Relaxed surfaces of CHf2I2 (P-3m1)

Miller indices refer to the conventional cell with roughly a = 3.6 Å, c = 10.0 Å. A slab's termination, or an adsorbate's site, needn't be the most stable one. Unless it was free, the lattice is the bulk crystal's, which may come from another functional.

A (0001) slab (2 C, 4 Hf and 4 I atoms), relaxed in r2SCAN+rVV10:
10
Lattice="3.584 0 0 -1.792 3.1038 0 0 0 31.4381" pbc="T T F"
I 0 2.069 7.49
Hf 1.792 1.035 9.599
C 0 0 10.711
Hf 0 2.069 11.826
I 1.792 1.035 13.935
I 0 2.069 17.503
Hf 1.792 1.035 19.612
C 0 0 20.727
Hf 0 2.069 21.839
I 1.792 1.035 23.948
